NaK2I3 (I4/mmm)

NaK2I3 was derived from NaAg2Cl3 (I4/mmm; itself a constructed crystal) by replacing Ag by K, then replacing Cl by I.

How was it computed?
r2SCAN: meta-GGA DFT (our DFT code), gave the structure
PBEsol: plane-wave DFT (our DFT code), relaxed for itself
PET-MAD-S 1.6: machine-learned potential, relaxed for itself

Computing times, on virtual CPUs of a shared AMD EPYC server
Method | k-points | One run
r2SCAN (our DFT code) | 6×6×6 | 36 s on 1 CPU
PBEsol (our DFT code) | 6×6×6 | 28 s on 1 CPU
SCAN (GPAW) | 6×6×6 | not given
TM (VASP) | 6×6×6 | not given
DD-r2SCANH (our DFT code) | 3×3×3 | 76 s on 1 CPU
HSE06 (VASP) | 4×4×4 | not given
HSE06+BSE (VASP) | 5×5×5 | not given
PET-MAD-S 1.6 | n/a | under 1 s on 1 CPU
One run is the wall time to compute the 6-atom cell from scratch, at fixed geometry with those k-points, plus any analysis of its bands, orbitals and charges, which differs between methods. One run of DD-r2SCANH (our DFT code) leaves out the run for its permittivity. Semilocal runs correct the energies, forces and stresses of HSE06 (VASP) for a coarse k-mesh, and a single run's time leaves them out. The time of a method with +BSE in its name includes its semilocal bands and screening, but not the run whose gap it borrows.

Spin-orbit coupling is left out of the properties listed below, though the crystal holds I. The formation energy's elemental references include the I2 molecule.

Where are the atoms?
Tetragonal, I4/mmm (No. 139), with a = 4.903 Å, c = 20.574 Å
Na 2a (0, 0, 0)
I 2b (0, 0, 1/2), 4e (0, 0, 0.1596)
K 4e (0, 0, 0.3330)

K has 6 I at 3.44 to 3.57 Å; Na has 6 I at 3.28 to 3.47 Å.

What does the calculation predict?
Property | Method and value
Band gap (eV) | r2SCAN gives 4.37, PBEsol gives 3.63
Formation energy (eV/atom) | r2SCAN gives −1.731, PBEsol gives −1.541, PET-MAD-S 1.6 gives −1.745
Volume per atom (Å³) | r2SCAN gives 41.22, PBEsol gives 39.79, PET-MAD-S 1.6 gives 40.60
Mean static permittivity | r2SCAN gives 9.8, PBEsol gives 9.2
Bulk modulus (GPa) | PBEsol gives 13, PET-MAD-S 1.6 gives 14
Harmonic-mean electron mass (m_e) | r2SCAN gives 0.331, PBEsol gives 0.309

In r2SCAN the gap is direct; the valence edge is mainly I p. The hybrid DD-r2SCANH in our DFT code disagrees on the band gap, giving 6.30 eV. Local-orbital LDA in the program SIESTA disagrees on the volume per atom, giving 36.43 Å³. Excitons were added by the Bethe-Salpeter equation (HSE06+BSE, in VASP), on PBEsol bands moved rigidly to the gap of HSE06. In tests, such excitons' binding energies lay up to 35% above those of published calculations. The ions are held still. In a polar crystal their screening weakens the real binding, at times severalfold if it is well under 1 eV. The equation's k-mesh and limited bands can put its refractive index 5% off, or 10% near the absorption edge. HSE06's gap is often 1 to 3 eV too narrow in a wide-gap crystal, and about 1 eV in a thin film, which puts the excitons too low by as much, and an index up to 15% too high. In HSE06+BSE, the lowest direct exciton's binding energy is 0.65 eV, the lowest bright exciton's energy is 4.01 eV and the mean refractive index at 589 nm is 1.99. The binding energy counts from the smallest direct gap, and that exciton is bright.

What is known of its stability?
At 0 K, r2SCAN finds no imaginary vibration at the zone centre.